Relaxed point defects in RbCuSe (P63/mmc)

Each is one defect in a periodic cell, named by the atoms that it adds and removes. Nearby atoms may have rearranged, and its site needn't be the most stable one. Unless it was free, the lattice is the bulk crystal's, which may come from another functional.

One Cu vacancy (Cu35Rb36Se36, charge -1), relaxed in r2SCAN:
107
Lattice="-10.4566 -10.8668 0 2.0913 -10.8668 -10.3303 2.0913 -10.8668 10.3303" pbc="T T T"
Rb -8.364 -21.641 -10.195
Cu -0.034 -12.102 -7.751
Se -6.166 -20.6 -7.745
Cu -4.14 -19.359 -7.747
Se -4.188 -16.923 -7.748
Cu -2.102 -15.727 -7.748
Se -2.116 -13.328 -7.748
Se 2.095 -13.292 -7.748
Rb -8.365 -21.64 -5.301
Rb -6.361 -18.158 -5.304
Rb 0.08 -7.286 -5.3
Rb -6.274 -25.347 -5.169
Rb -4.155 -21.748 -5.184
Rb -2.096 -18.115 -5.173
Rb -4.197 -14.497 -5.179
Rb 0.003 -14.479 -5.173
Rb -2.114 -10.879 -5.187
Cu -6.274 -27.771 -2.566
Se -4.186 -26.565 -2.561
Cu -4.189 -24.152 -2.584
Se -6.276 -22.93 -2.614
Se -2.091 -22.939 -2.58
Cu -6.274 -20.519 -2.62
Cu -2.092 -20.514 -2.583
Se -8.366 -19.315 -2.597
Se -4.187 -19.311 -2.611
Se 0.007 -19.312 -2.558
Cu -8.365 -16.904 -2.599
Cu -4.193 -16.904 -2.616
Cu 0.013 -16.902 -2.554
Se -6.277 -15.698 -2.604
Se -2.09 -15.7 -2.587
Se 2.097 -15.691 -2.569
Cu -6.28 -13.285 -2.58
Cu -2.086 -13.289 -2.589
Cu 2.093 -13.27 -2.609
Se -8.368 -12.063 -2.551
Se -4.182 -12.072 -2.584
Se 0.003 -12.069 -2.606
Cu 0 -9.657 -2.616
Cu -4.183 -9.647 -2.581
Se -2.085 -8.445 -2.608
Cu -2.077 -6.035 -2.612
Se 0.006 -4.825 -2.597
Cu 2.092 -20.524 -2.549
Rb -2.106 -25.365 0.014
Rb -6.276 -25.321 0.015
Rb -8.365 -21.723 -0.019
Rb -4.193 -21.722 -0.009
Rb -0.024 -21.746 0.02
Rb -6.271 -18.108 -0.018
Rb -2.084 -18.111 0.005
Rb -8.364 -14.478 0.005
Rb -4.177 -14.495 -0.009
Rb 0.012 -14.489 0.005
Rb -6.249 -10.881 0.021
Rb -2.079 -10.863 -0.011
Rb -4.186 -7.248 0.008
Rb -0.001 -7.24 -0.016
Rb -2.088 -3.614 0.006
Rb -4.27 -29.028 0.14
Rb 2.174 -18.152 0.134
Se -6.28 -27.64 2.582
Cu -4.184 -26.522 2.582
Se -4.172 -24.098 2.583
Cu -6.278 -22.915 2.582
Cu -2.079 -22.928 2.582
Se 1.987 -20.591 2.58
Se -6.288 -20.506 2.582
Se -2.138 -20.517 2.583
Cu -8.367 -19.316 2.582
Cu -4.203 -19.309 2.582
Cu -0.032 -19.341 2.58
Se -8.365 -16.908 2.582
Se -4.181 -16.912 2.582
Se -0.005 -16.897 2.582
Cu -6.264 -15.721 2.583
Cu -2.095 -15.699 2.582
Cu 2.089 -15.647 2.58
Se -6.241 -13.331 2.583
Se -2.086 -13.284 2.583
Se 2.066 -13.221 2.581
Cu -8.325 -12.108 2.586
Cu -4.175 -12.086 2.582
Cu -0.018 -12.04 2.582
Se -4.121 -9.671 2.582
Se 0.007 -9.64 2.582
Cu -2.068 -8.437 2.582
Se -2.087 -6.037 2.582
Cu 0 -4.829 2.582
Rb -6.277 -25.321 5.15
Rb -8.366 -21.723 5.183
Rb -4.193 -21.721 5.175
Rb -6.271 -18.109 5.184
Rb -2.084 -18.111 5.16
Rb -4.177 -14.496 5.175
Rb 0.013 -14.487 5.159
Rb -2.079 -10.862 5.176
Rb -0.001 -7.239 5.18
Cu -6.274 -20.519 7.786
Se -8.366 -19.315 7.762
Se -4.187 -19.311 7.777
Cu -4.193 -16.904 7.782
Se -2.089 -15.7 7.752
Cu -2.086 -13.289 7.754
Cu 2.093 -13.271 7.774
Se 0.004 -12.069 7.771
